Relaxed point defects in CdSnSb2 (I-42d)

Each is one defect in a periodic cell, named by the atoms that it adds and removes. Nearby atoms may have rearranged, and its site needn't be the most stable one. Unless it was free, the lattice is the bulk crystal's, which may come from another functional.

One interstitial Ag atom (AgCd12Sb24Sn12, charge -1), relaxed in r2SCAN+rVV10:
49
Lattice="3.2653 -9.7959 -6.4522 3.2653 9.7959 -6.4522 9.7959 -3.2653 6.4522" pbc="T T T"
Cd 6.558 -3.298 -9.576
Sb 4.814 -5.09 -8.142
Sb 8.138 -1.593 -8.013
Sb 4.858 1.708 -8.047
Sn 6.554 -6.567 -6.478
Cd 3.338 -3.324 -6.516
Cd 9.774 -3.204 -6.389
Sn 13.045 -0.092 -6.379
Sn 6.513 0.079 -6.444
Cd 3.445 9.581 -6.248
Sb 4.954 -1.693 -4.87
Sb 4.848 4.95 -4.938
Sb 4.931 -8.162 -4.781
Sb 8.253 -4.99 -4.843
Sb 14.653 -5.034 -4.846
Sb 8.19 1.666 -4.803
Sb 11.365 -1.615 -4.702
Cd 9.93 -6.654 -3.279
Sn 6.632 -3.307 -3.25
Cd 3.369 -0.008 -3.286
Sn 6.482 3.358 -3.306
Sn 6.574 -9.821 -3.208
Cd 3.259 -6.508 -3.231
Sn 13.125 -3.286 -3.237
Sn 13.052 3.228 -3.202
Cd 9.791 0.067 -3.095
Sb 7.941 5.349 -2
Sb 1.7 -1.623 -1.676
Sb 4.964 1.639 -1.65
Sb 8.251 -8.195 -1.604
Sb 4.967 -4.94 -1.632
Sb 11.489 -4.948 -1.645
Sb 8.196 -1.662 -1.556
Sb 11.253 1.847 -1.492
Sb 11.285 -11.851 -1.243
Sn 9.37 3.658 -0.191
Sn 3.331 -3.252 -0.066
Cd 6.595 -6.568 -0.002
Sn 9.903 -3.298 -0.005
Cd 12.932 0.03 -0.046
Cd 6.695 0.163 -0.03
Sb 4.936 -1.465 1.446
Sb 11.445 -8.163 1.594
Sb 8.208 -4.899 1.593
Sb 8.413 1.602 1.624
Ag 11.215 1.704 1.638
Sb 11.419 -1.635 1.71
Cd 6.619 -3.07 2.985
Sn 9.476 -0.368 3.438

One interstitial Ag atom (AgCd24Sb48Sn24, charge +1), relaxed in r2SCAN+rVV10:
97
Lattice="-9.7959 -9.7959 -6.4522 9.7959 -9.7959 -6.4522 6.5306 -6.5306 12.9044" pbc="T T T"
Sb 1.594 -17.926 -11.305
Cd 0 -16.314 -9.642
Sb -1.631 -17.935 -8.042
Sb 1.659 -14.708 -8.044
Sn 0.003 -19.584 -6.438
Cd 3.283 -16.348 -6.444
Sn 0.001 -13.071 -6.442
Sn 6.556 -12.959 -6.438
Cd -3.26 -9.785 -6.434
Sb -4.893 -11.455 -4.87
Sb 1.629 -11.405 -4.853
Sb 4.851 -21.272 -4.795
Sb 1.658 -17.962 -4.826
Sb -1.645 -14.699 -4.834
Sb 4.905 -14.644 -4.798
Sb 8.205 -11.388 -4.792
Sb 4.875 -8.157 -4.82
Sb -1.67 -8.146 -4.798
Sn -6.612 -9.864 -3.307
Cd 3.251 -19.604 -3.208
Sn 0 -16.333 -3.221
Cd -3.275 -13.071 -3.235
Cd 9.788 -13.072 -3.204
Cd 3.194 -13.005 -3.177
Sn -0.01 -9.789 -3.213
Sn 6.529 -9.772 -3.201
Cd 3.25 -6.537 -3.201
Sn 6.52 -16.333 -3.13
Cd -3.274 -6.528 -3.147
Sb 1.634 -21.222 -1.597
Sb 4.871 -17.999 -1.575
Sb -4.904 -14.675 -1.623
Sb 1.634 -14.704 -1.601
Sb 8.164 -14.668 -1.573
Sb -1.618 -11.474 -1.625
Sb 11.42 -11.459 -1.589
Sb 4.903 -11.433 -1.603
Sb -4.957 -8.273 -1.636
Sb 1.6 -8.141 -1.592
Sb 4.898 -4.928 -1.609
Sb -1.582 -4.789 -1.635
Cd 6.526 -26.11 0
Cd 0.009 -19.585 -0.002
Cd 6.526 -19.601 0.034
Sn -3.263 -16.309 -0.012
Sn 3.262 -16.331 0.034
Sn 9.784 -16.329 0.032
Cd 0.007 -13.08 0.007
Cd 6.521 -13.048 0.032
Sn -3.299 -9.901 0.01
Sn 3.254 -9.786 0.006
Ag -3.263 -6.534 -0.009
Cd -0.035 -6.515 0.013
Cd 6.523 -6.533 0.02
Sn 3.249 -3.299 -0.008
Sb 4.904 -21.224 1.642
Sb 1.606 -17.96 1.632
Sb 8.14 -17.963 1.635
Sb -1.62 -14.697 1.618
Sb 4.911 -14.695 1.632
Sb 11.424 -14.691 1.63
Sb 1.629 -11.446 1.603
Sb 8.153 -11.417 1.628
Sb 4.901 -8.165 1.622
Sb 1.597 -4.905 1.629
Sb -1.651 -8.221 1.658
Sn 3.256 -19.585 3.25
Sn 9.799 -19.59 3.239
Cd 0.006 -16.312 3.239
Cd 6.522 -16.328 3.248
Cd 13.06 -16.314 3.23
Sn 3.27 -13.058 3.247
Cd 6.526 -9.79 3.237
Sn 3.257 -6.532 3.235
Sn -3.261 -13.082 3.251
Sn 9.784 -13.058 3.25
Cd 0.065 -9.853 3.28
Sb 11.408 -17.913 4.836
Sb 4.891 -11.4 4.848
Sb 8.164 -8.176 4.844
Sb -1.622 -17.929 4.856
Sb 4.897 -17.948 4.859
Sb 1.637 -14.701 4.852
Sb 8.142 -14.697 4.856
Sb 14.681 -14.71 4.855
Sb -1.646 -11.413 4.856
Sb 1.628 -8.163 4.863
Cd 9.789 -16.299 6.463
Sn 6.502 -13.056 6.47
Sn 13.061 -13.06 6.48
Sn 0.015 -13.049 6.464
Cd 3.254 -9.805 6.47
Cd 3.258 -3.296 6.462
Sb 8.195 -11.442 8.047
Sb 4.873 -8.133 8.041
Sb 1.659 -11.438 8.102
Sn 6.601 -9.72 9.599
